Relaxed structures: amorphous Zr43Al37Hf20 oxide

A learned potential made each cell by melting and quenching, and DFT then relaxed it at 0 K.

A cell of the glass, with its volume free (Al14Hf7O67Zr16), relaxed in r2SCAN+rVV10:
104
Lattice="10.7005 0 0 0 10.7005 0 0 0 10.7005" pbc="T T T"
O 9.696 6.549 0.292
O 0.251 3.025 0.402
O 6.326 0.414 0.526
Hf 1.086 6.777 0.559
O 0.055 0.531 0.742
O 3.719 1.732 0.685
O 8.372 2.425 0.859
O 3.048 7.558 0.943
O 2.019 5.071 1.205
O 0.74 8.882 1.237
O 7.313 7.92 1.334
O 8.413 10.264 1.299
Zr 5.424 6.982 1.418
O 7.073 5.522 1.849
Hf 2.743 9.371 1.805
O 5.767 2.461 1.9
Al 10.035 9.999 1.865
O 4.526 5.23 2.059
Zr 8.75 6.779 2.117
Zr 7.55 1.182 2.165
Zr 0.429 2.001 2.222
O 2.233 2.947 2.61
O 0.329 6.551 2.621
Zr 3.9 1.75 2.691
Al 2.977 4.621 2.67
O 4.304 10.431 2.664
O 1.854 0.44 2.851
O 5.061 8.019 2.972
O 9.621 8.657 2.981
Zr 6.17 4.19 3.082
O 9.622 0.74 3.174
O 10.406 3.531 3.354
O 7.643 2.777 3.714
O 2.035 8.786 3.716
Al 0.433 7.992 3.827
Al 5.359 9.53 3.785
O 6.881 10.436 3.762
O 4.253 3.541 3.874
O 9.017 5.672 3.852
Al 0.071 5.201 4.082
O 2.036 4.972 4.2
Al 2.479 10.39 4.549
O 6.355 5.509 4.567
O 7.766 7.856 4.571
Hf 8.589 9.655 4.704
O 3.43 1.27 4.757
Zr 9.259 2.703 4.988
Al 7.92 6.214 5.085
O 0.626 6.715 5.153
O 10.502 9.072 5.201
O 4.217 9.581 5.2
Zr 2.571 3.104 5.312
O 4.009 6.608 5.397
O 0.777 2.206 5.462
Al 2.324 6.182 5.624
O 10.128 4.47 5.777
O 9.238 0.822 5.93
Al 5.568 6.042 6.067
O 1.929 10.547 6.237
Al 4.028 8.23 6.371
O 5.929 0.905 6.504
O 7.917 2.875 6.623
O 7.987 9.458 6.621
O 7.493 5.783 6.736
O 2.101 4.844 6.84
O 2.364 7.645 6.787
O 5.676 7.683 6.842
Zr 4.093 0.595 6.947
Zr 0.482 8.227 6.892
O 5.182 4.597 6.983
O 3.324 2.562 7.056
Zr 0.424 1.019 7.197
Hf 7.702 0.775 7.446
Zr 10.697 4.818 7.736
Al 6.963 8.504 7.71
Zr 7.045 4.125 7.94
O 10.042 6.867 7.933
O 3.958 9.364 7.856
O 0.006 9.785 7.884
O 0.154 2.916 8.175
Hf 3.708 4.409 8.367
O 9.423 0.929 8.72
O 6.794 10.034 8.664
O 1.561 0.792 8.893
O 8.877 4.424 8.927
O 4.457 1.158 8.987
O 7.249 2.199 9.039
O 3.744 6.294 9.004
O 7.479 7.52 9.08
O 5.455 3.953 9.446
Al 9.163 7.3 9.439
O 1.401 8.044 9.535
Zr 3.535 8.215 9.478
O 2.72 3.159 9.639
O 0.99 5.352 9.573
Hf 9.327 2.593 9.812
Al 2.923 1.236 9.895
Zr 0.529 9.932 9.899
O 9.372 8.975 10.028
Hf 5.602 2.079 10.39
Al 1.549 4.025 10.568
O 5.258 8.391 10.569
Zr 7.255 9.38 10.558
O 2.728 10.134 10.601

A cell of the glass, with its volume free (Al12Hf7O62Zr15), relaxed in r2SCAN+rVV10:
96
Lattice="10.4048 0 0 0 10.4048 0 0 0 10.4048" pbc="T T T"
Zr 5.179 0.569 0.031
Hf 8.28 3.339 0.089
O 1.754 8.423 0.276
O 3.164 3.729 0.524
Zr 8.855 6.829 0.464
Al 2.095 2.193 0.733
O 9.444 8.93 0.845
O 6.35 2.476 0.878
O 1.32 0.434 0.964
O 7.903 5.053 1.117
O 3.708 1.408 1.241
O 4.684 8.908 1.31
O 7.014 0.132 1.415
O 8.938 1.807 1.445
Zr 5.007 3.991 1.359
Zr 3.34 7.256 1.418
O 10.329 6.525 1.729
O 7.361 7.532 1.706
O 5.112 5.966 1.873
Hf 0.625 9.238 2.041
O 1.168 2.912 2.07
O 2.615 5.744 2.504
Zr 6.245 9.03 2.601
Al 10.202 2.028 2.795
O 2.286 8.375 2.833
Hf 7.233 1.82 2.88
Al 3.791 1.382 2.972
Hf 6.922 5.852 3.006
O 6.337 3.727 3.079
O 5.407 0.906 3.332
O 3.859 3.13 3.256
O 0.002 0.323 3.367
Al 10.108 6.386 3.444
Zr 2.078 4.222 3.567
O 9.969 8.131 3.73
O 8.836 2.689 3.773
O 8.682 5.43 3.84
O 2.715 0.417 3.89
O 6.799 7.633 4.102
O 7.483 10.237 4.074
O 4.769 9.024 4.21
Al 2.993 8.989 4.322
O 0.778 2.688 4.501
O 0.649 5.371 4.537
O 5.603 5.505 4.66
Zr 5.117 3.618 5.113
Zr 8.769 8.999 5.052
Zr 1.108 0.791 5.219
O 6.624 2.195 5.279
Hf 9.548 3.953 5.302
O 3.152 7.358 5.335
O 3.085 4.32 5.425
Zr 5.666 0.267 5.475
Zr 5.158 7.269 5.547
O 1.92 9.374 5.673
O 4.254 1.588 6.128
O 9.873 10.285 6.19
O 8.401 5.124 6.449
O 7.799 7.858 6.411
Al 1.825 7.827 6.546
O 10.353 7.809 6.54
O 9.005 2.493 6.706
O 5.133 9.053 6.708
Al 2.136 4.742 6.857
O 7.02 0.24 6.996
O 1.611 1.546 6.995
O 5.771 3.948 7.005
O 0.506 4.111 6.989
Hf 7.108 2.325 7.436
O 5.523 6.657 7.477
O 2.013 6.366 7.556
Zr 9.102 6.511 7.559
Al 10.253 9.382 7.717
Hf 3.41 1.802 8.008
Zr 6.655 8.521 7.975
O 3.118 3.89 8.07
O 1.531 8.759 8.221
Zr 0.033 2.384 8.286
Al 6.245 5.202 8.345
O 8.742 8.901 8.571
O 5.343 1.772 8.801
O 7.466 3.943 8.773
O 7.531 6.607 8.937
O 0.092 0.232 9.015
O 8.35 1.659 9.113
Al 1.556 7.204 9.225
O 3.459 0.083 9.264
O 10.272 6.64 9.3
O 1.857 2.049 9.406
Al 3.464 4.753 9.534
O 6.544 9.674 9.605
Al 1.744 10.063 9.736
O 10.089 3.617 9.793
O 5.195 4.835 9.771
O 2.879 6.324 10.014
Zr 8.479 10.32 10.156

A cell of the glass, with its volume free (Al14Hf7O65Zr15), relaxed in r2SCAN+rVV10:
101
Lattice="10.596 0 0 0 10.596 0 0 0 10.596" pbc="T T T"
Hf 9.541 0.06 0.157
O 3.18 8.16 0.199
Hf 5.606 10.163 0.189
O 10.371 4.421 0.333
Zr 6.124 4.577 0.325
O 0.701 9.672 0.603
O 7.454 2.767 0.806
O 10.176 7.104 0.782
Al 9.323 3.03 0.868
Al 3.197 4.47 1.064
O 7.517 5.659 1.132
O 3.674 10.512 1.112
O 1.889 5.704 1.155
Zr 7.954 7.579 1.247
Al 2.709 1.426 1.307
O 4.503 5.617 1.444
O 6.062 8.622 1.399
O 9.756 1.432 1.671
O 9.101 9.421 1.835
O 2.69 3.053 1.925
Hf 3.366 7.189 2.014
Al 0.17 8.566 2.018
O 6.045 0.54 2.075
Hf 0.019 5.46 2.218
Al 6.663 2.142 2.288
O 5.71 3.593 2.465
O 9.25 3.999 2.499
O 1.895 8.48 2.503
O 1.793 0.879 2.672
O 10.351 7.209 3.245
O 7.366 7.721 3.258
Zr 6.039 9.463 3.319
O 4.278 8.375 3.413
Hf 9.36 0.457 3.506
O 7.826 1.928 3.55
O 1.077 4.508 3.625
Zr 2.698 9.964 3.77
Zr 1.651 2.548 3.927
O 2.865 6.286 3.924
O 0.243 9.723 3.855
Al 5.308 4.206 4.083
O 4.553 0.168 4.32
O 10.3 2.089 4.287
O 7.718 10.097 4.293
O 3.837 3.24 4.503
Zr 8.733 3.48 4.471
O 5.528 5.931 4.541
O 8.806 5.493 4.808
Zr 7.319 6.873 5.012
O 6.664 3.688 5.136
Al 1.961 5.172 5.105
Zr 0.448 8.085 5.116
O 2.239 0.921 5.154
Zr 4.082 7.279 5.371
O 2.506 8.633 5.363
O 5.991 8.472 5.526
Zr 4.098 1.651 5.751
O 1.52 3.541 5.855
O 0.685 6.179 5.861
O 9.202 7.806 6.009
O 9.11 0.508 6.206
O 6.012 1.325 6.249
O 3.327 5.506 6.243
Zr 7.307 10.373 6.292
O 8.871 3.58 6.6
O 0.508 9.329 6.813
Zr 9.488 5.701 6.868
O 7.383 6.154 7.11
Zr 6.853 3.114 7.155
O 4.747 3.286 7.443
O 3.222 0.917 7.491
Al 1.016 3.278 7.507
O 4.374 7.325 7.538
Al 1.621 10.575 7.506
O 0.609 1.552 7.688
Al 9.587 8.744 7.687
O 7.732 8.98 7.672
Al 9.479 1.141 7.927
O 7.675 1.381 8.021
O 0.045 4.627 8.201
Zr 3.848 5.193 8.17
O 9.991 7.124 8.437
Hf 6.424 7.538 8.407
O 2.411 3.668 8.486
O 2.319 9.462 8.794
O 9.789 10.169 8.8
Hf 3.706 2.153 9.034
O 2.405 6.446 9.006
Al 3.454 8.062 8.981
O 6.938 3.606 9.144
O 5.097 8.983 9.212
O 5.5 5.87 9.321
Zr 0.516 5.98 9.74
O 5.435 1.435 9.807
Al 7.323 1.866 9.762
O 9.306 1.976 9.822
O 7.574 7.781 9.956
O 2.298 1.236 10.204
O 4.099 3.822 10.278
O 7.523 0.137 10.458
Al 2.336 9.792 10.572

A cell of the glass, with its volume free (Al12Hf7O62Zr15), relaxed in r2SCAN+rVV10:
96
Lattice="10.497 0 0 0 10.497 0 0 0 10.497" pbc="T T T"
O 3.924 2.424 0.072
Al 7.912 4.955 0.199
O 9.439 6.031 0.297
O 4.755 8.761 0.388
O 7.414 8.606 0.568
O 0.963 4.623 0.946
Hf 0.075 2.703 0.988
O 9.961 8.553 1.029
O 1.902 1.838 1.213
O 7.835 1.224 1.318
Hf 0.672 6.571 1.635
Al 3.685 2.192 1.812
O 7.389 4.755 1.857
O 5.041 6.047 1.862
Zr 5.697 7.896 1.888
Zr 8.659 9.856 1.912
Zr 1.616 10.313 2.013
O 10.313 0.758 2.113
O 5.467 2.338 2.074
O 1.633 8.331 2.461
O 6.67 9.773 2.583
O 3.422 0.613 2.661
O 9.675 3.173 2.753
Hf 5.531 4.313 2.783
Al 6.802 1.485 2.881
O 3.525 3.621 2.899
O 9.688 5.984 2.891
Al 8.489 4.397 3.209
O 4.261 8.685 3.299
O 2.105 6.096 3.371
O 6.993 7.302 3.695
Al 2.786 7.714 3.655
O 8.994 8.95 3.705
O 7.096 3.14 3.814
O 8.25 0.879 3.933
O 1.174 0.147 4.147
Al 4.204 10.413 4.062
Zr 10.24 1.687 4.195
O 5.79 0.641 4.353
O 1.199 3.052 4.489
Hf 2.601 4.411 4.48
Hf 9.281 7.103 4.492
Hf 7.009 9.28 4.533
O 5.061 5.123 4.575
O 8.159 5.284 4.763
O 2.602 8.405 5.282
O 5.48 8.228 5.543
O 3.446 0.466 5.623
O 10.381 5.702 5.649
Zr 6.409 6.238 5.551
O 9.172 2.898 5.701
Zr 7.349 1.805 5.782
O 0.03 8.373 5.927
O 2.857 5.983 6.046
O 8.015 7.749 5.991
Zr 1.507 10.064 6.069
O 10.094 0.502 6.213
O 3.251 3.472 6.244
O 7.429 10.3 6.238
Al 9.034 4.602 6.342
Al 4.033 1.902 6.549
O 5.709 2.375 6.541
Zr 1.059 6.748 6.886
Zr 4.032 7.958 6.85
O 7.372 4.982 7.049
Zr 8.953 9.283 7.078
O 5.098 6.253 7.335
Al 3.525 4.865 7.377
O 1.523 0.869 7.725
Zr 10.259 2.051 7.823
O 9.999 4.067 7.781
O 2.077 8.457 7.79
O 8.264 1.648 7.873
O 4.701 9.265 8.085
O 3.919 1.644 8.268
O 2.054 5.413 8.27
O 10.059 6.593 8.265
O 4.693 4.207 8.526
Al 6.262 5.12 8.468
O 7.614 8.769 8.519
O 10.168 9.131 8.802
Al 5.101 2.614 9.275
O 1.133 3.001 9.37
Hf 0.442 5.048 9.43
Al 1.314 8.682 9.426
Zr 5.965 9.513 9.537
O 6.1 1.028 9.57
Zr 2.389 1.426 9.569
O 7.168 6.158 9.619
O 6.694 3.619 9.698
Zr 8.902 7.738 9.848
O 9.899 1.328 9.883
Zr 7.919 1.945 9.902
O 1.272 7.098 10.243
O 9.112 3.66 10.372
O 1.955 10.017 10.403

A cell of the glass, with its volume free (Al14Hf7O65Zr15), relaxed in r2SCAN+rVV10:
101
Lattice="10.5819 0 0 0 10.5819 0 0 0 10.5819" pbc="T T T"
Zr 3.677 5.463 0.007
Zr 5.245 1.914 0.213
O 0.658 7.853 0.408
Hf 2.233 0.68 0.503
O 9.702 3.408 0.784
O 5.087 8.319 0.804
O 4.193 0.427 1.235
Hf 8.126 2.142 1.326
O 6.749 0.551 1.385
O 0.394 5.319 1.398
O 5.173 5.733 1.356
O 7.276 4.104 1.597
O 2.849 6.622 1.59
O 9.04 7.479 1.581
O 9.816 1.19 1.828
O 1.334 10.236 1.817
O 2.269 2.474 1.858
Al 5.352 9.752 1.866
Hf 8.841 5.397 1.97
O 5.023 2.909 2.096
Al 4.405 7.3 2.201
Hf 0.97 7.095 2.285
Zr 0.375 2.859 2.529
O 6.775 8.984 2.801
Al 10.543 10.452 2.932
Hf 5.829 4.728 3.01
O 4.089 8.93 2.998
Al 3.582 2.569 3.069
Al 7.247 0.108 3.231
O 7.421 6.098 3.233
O 7.655 1.86 3.33
O 9.219 3.874 3.439
O 0.265 8.664 3.446
O 10.001 6.29 3.624
Zr 8.589 8.042 3.645
O 8.877 10.094 3.6
O 4.945 6.492 3.713
O 0.515 1.312 3.93
O 5.638 0.38 4.006
O 1.057 4.111 4.042
O 3.943 4.037 4.067
O 2.068 6.774 4.197
O 3.39 1.484 4.47
Al 8.24 2.84 4.634
Hf 3.889 9.969 4.699
Al 10.078 4.88 4.845
O 6.673 3.889 4.877
Al 5.72 7.332 5.019
Zr 2.479 4.97 5.219
O 7.277 8.033 5.278
O 1.932 9.943 5.335
Zr 1.039 8.038 5.43
Zr 5.492 1.898 5.545
O 9.677 3.053 5.716
O 4.355 8.217 5.723
O 9.714 8.316 5.75
Zr 1.273 1.421 5.842
O 8.689 5.398 5.976
O 7.476 1.847 6.07
O 0.543 5.818 6.131
Al 7.027 4.956 6.326
O 4.834 0.175 6.408
O 1.885 3.287 6.37
O 5.789 6.175 6.388
Al 8.26 8.353 6.743
O 4.793 2.806 7.131
O 3.341 5.193 7.114
O 2.168 7.935 7.217
O 10.413 1.065 7.269
O 2.585 1.156 7.418
Al 9.799 5.808 7.424
O 7.699 9.814 7.377
Zr 8.809 2.434 7.504
Zr 4.158 7.038 7.486
O 7.25 4.096 7.872
Zr 3.081 3.151 8.048
O 8.608 7.097 7.982
Zr 4.113 0.045 8.315
O 9.865 4.079 8.261
O 4.942 8.7 8.479
Al 10.374 0.43 8.94
O 0.187 6.374 8.984
O 10.328 9.248 9.013
Al 7.424 10.328 8.962
O 8.698 0.99 9.194
Zr 1.566 8.163 9.196
O 5.853 0.491 9.288
O 5.631 6.329 9.33
O 3.132 6.882 9.361
O 3.593 1.706 9.607
O 2.624 9.812 9.609
O 2.132 4.235 9.751
Zr 6.811 4.636 9.776
O 0.807 1.444 9.909
O 4.83 3.887 9.921
Al 5.838 8.032 9.854
O 7.466 8.785 9.937
Hf 0.177 4.549 10.022
Zr 9.252 7.661 10.075
O 7.089 2.661 10.193
O 8.574 5.647 10.391

A cell of the glass, with its volume free (Al12Hf7O62Zr15), relaxed in r2SCAN+rVV10:
96
Lattice="10.3844 0 0 0 10.3844 0 0 0 10.3844" pbc="T T T"
O 8.718 2.627 0.048
O 8.104 5.102 0.19
Al 3.313 10.192 0.258
O 6.722 0.529 0.403
O 4.416 1.288 0.433
O 0.643 4.159 0.44
O 4.008 5.159 0.474
O 5.982 6.689 0.521
Al 8.49 0.952 0.613
Al 0.49 10.055 0.672
O 5.865 3.414 1.172
O 4.094 8.898 1.226
Al 9.624 7.328 1.334
Hf 6.18 8.608 1.293
Zr 2.031 5.256 1.427
O 2.783 3.199 1.492
O 0.535 8.494 1.521
O 2.082 0.103 1.559
Al 5.813 1.577 1.708
Zr 0.864 2.302 1.749
Hf 7.951 3.719 1.662
O 9.681 0.572 1.953
Hf 5.401 5.452 2.034
O 8.079 7.832 2.017
O 0.017 6.048 2.259
O 7.512 1.832 2.383
Zr 2.393 8.651 2.603
O 9.712 3.407 2.694
O 7.259 5.166 2.911
O 2.85 6.657 2.858
O 5.596 7.264 2.868
O 6.396 9.919 2.898
O 4.84 1.594 3.163
O 1.823 4.434 3.482
O 1.682 1.766 3.574
O 4.506 4.628 3.717
Zr 8.302 0.427 3.831
Zr 3.399 2.786 3.877
Zr 7.33 7.288 3.941
Hf 10.295 4.918 3.96
O 3.344 9.627 4.01
O 1.023 9.001 4.342
Al 2.744 5.771 4.496
O 8.704 8.843 4.482
Hf 5.144 10.322 4.628
O 9.752 1.099 4.911
O 8.943 6.237 4.911
O 6.19 8.536 5.032
Zr 1.795 0.42 5.132
O 1.131 6.282 5.114
O 6.787 0.998 5.296
O 3.66 1.377 5.36
Hf 10.217 7.846 5.415
Al 4.911 4.843 5.508
O 6.426 5.934 5.52
O 9.717 3.815 5.552
O 3.992 6.435 5.608
O 3.115 4.118 5.684
O 5.949 3.562 6.14
Zr 7.879 4.579 6.228
O 1.243 2.013 6.407
Al 9.723 2.142 6.421
Zr 5.407 7.568 6.627
O 4.523 9.38 6.55
Al 6.495 1.967 6.941
O 8.092 2.683 6.991
O 1.952 10.022 7.054
O 9.613 0.542 7.43
Zr 1.943 3.795 7.421
O 10.139 8.228 7.361
O 7.381 7.83 7.458
Al 3.32 9.284 7.827
O 6.807 0.387 7.953
O 8.313 5.267 8.005
O 0.037 2.939 8.147
O 3.046 7.555 8.126
O 0.782 5.412 8.208
Zr 8.337 9.485 8.223
Zr 0.968 0.946 8.408
O 5.383 6.406 8.44
O 3.429 4.648 8.513
O 5.469 2.36 8.589
O 2.605 2.304 8.725
Zr 0.952 7.352 8.836
O 4.288 9.959 9.118
Al 5.653 0.719 9.305
Al 3.75 6.248 9.26
Zr 7.247 6.637 9.306
Hf 9.626 4.307 9.372
O 1.702 9.558 9.588
O 7.187 8.606 9.849
Zr 4.08 3.198 9.933
O 9.633 7.06 9.934
O 9.345 10.079 9.966
O 2.204 6.667 10.324
O 0.737 1.417 10.38
